Relaxed structures: Fm-3m NiO(100) on R-3m LiCoO2(10-14)

1 cell of NiO(100) on 1 of LiCoO2(10-14), with [011] along [1-210]; the film is strained by −3.8% and −4.5% in the plane and +2.4% along its normal. The learned potential PET-MAD placed the film on the substrate, for up to three pairs of terminations. DFT then relaxed up to 6 Å on each side of the interface, with the rest of the substrate held and the rest of the film rigid, and the same atoms of each slab alone.

The interface (9 Co, 9 Li, 18 Ni and 36 O atoms), relaxed in r2SCAN+rVV10:
72
Lattice="2.8031 0 0 0 5.641 0 0 0 50.4" pbc="T T F"
Li 0.001 0.209 7.59
O 1.403 1.705 7.591
Co 0.001 2.945 7.695
O 1.403 4.269 7.709
O 0 3.083 9.521
Li 1.399 1.497 9.598
Co 1.402 4.366 9.628
O 0.001 0.011 9.723
Co 0 0.104 11.632
Li 0 2.925 11.632
O 1.401 4.445 11.555
O 1.401 1.405 11.708
O 0 0.197 13.543
Co 1.401 1.497 13.62
Li 1.401 4.318 13.62
O 0 2.798 13.697
O 1.401 1.59 15.531
Li 0 0.07 15.608
Co 0 2.89 15.608
O 1.401 4.191 15.685
O 0 2.983 17.519
Li 1.401 1.462 17.596
Co 1.401 4.283 17.596
O 0 5.584 17.673
O 1.402 4.371 19.503
Co 0 0.025 19.586
Li 2.803 2.847 19.59
O 1.402 1.322 19.675
O 0 0.106 21.492
Co 1.402 1.397 21.581
Li 1.401 4.225 21.592
O 0 2.69 21.665
O 1.402 1.49 23.514
Co 0.001 2.804 23.562
O 1.402 4.083 23.595
Li 0.001 5.548 23.566
O 0.001 2.764 25.529
Ni 1.403 1.34 25.641
Ni 1.403 4.21 25.626
O 0.001 5.602 25.714
O 1.403 1.386 27.77
Ni 0.002 2.782 27.789
O 1.403 4.179 27.783
Ni 0.002 5.601 27.772
Ni 1.404 1.375 29.908
O 0.002 2.786 29.906
Ni 1.404 4.199 29.91
O 0.002 5.609 29.912
O 1.404 1.385 32.042
Ni 0.003 2.795 32.042
O 1.404 4.205 32.042
Ni 0.003 5.616 32.042
Ni 1.404 1.39 34.167
O 0.003 2.8 34.167
Ni 1.404 4.21 34.167
O 0.003 5.62 34.167
O 1.404 1.395 36.292
Ni 0.003 2.805 36.292
O 1.404 4.215 36.292
Ni 0.003 5.625 36.292
O 0.002 2.805 38.432
O 0.002 5.625 38.432
Ni 1.403 1.395 38.454
Ni 1.403 4.215 38.453
O 1.402 1.394 40.586
Ni 0.001 2.805 40.606
O 1.402 4.215 40.585
Ni 0 5.625 40.606
Ni 1.402 1.395 42.761
O 0 2.804 42.766
Ni 1.402 4.215 42.761
O 0 5.626 42.766

The strained slab of Fm-3m NiO(100) alone (18 Ni and 18 O atoms), relaxed in r2SCAN+rVV10:
36
Lattice="2.8031 0 0 0 5.641 0 0 0 30.24" pbc="T T F"
Ni 1.404 1.352 6.603
O 0.002 2.765 6.592
Ni 1.404 4.173 6.603
O 0.002 5.586 6.592
O 1.404 1.368 8.712
Ni 0.003 2.778 8.697
O 1.404 4.189 8.712
Ni 0.003 5.598 8.697
Ni 1.405 1.368 10.848
Ni 1.405 4.188 10.848
O 0.004 2.778 10.854
O 0.004 5.598 10.854
O 1.406 1.367 12.995
Ni 0.004 2.778 12.995
O 1.406 4.188 12.995
Ni 0.004 5.598 12.995
Ni 1.406 1.372 15.12
O 0.004 2.783 15.12
Ni 1.406 4.193 15.12
O 0.004 5.603 15.12
O 1.406 1.377 17.245
Ni 0.004 2.788 17.245
O 1.406 4.198 17.245
Ni 0.004 5.608 17.245
Ni 1.405 1.377 19.407
O 0.003 2.787 19.385
Ni 1.405 4.198 19.407
O 0.003 5.608 19.385
O 1.404 1.377 21.54
O 1.404 4.197 21.539
Ni 0.002 2.787 21.56
Ni 0.002 5.608 21.56
Ni 1.404 1.377 23.715
O 0.002 2.787 23.719
Ni 1.404 4.197 23.714
O 0.002 5.608 23.72
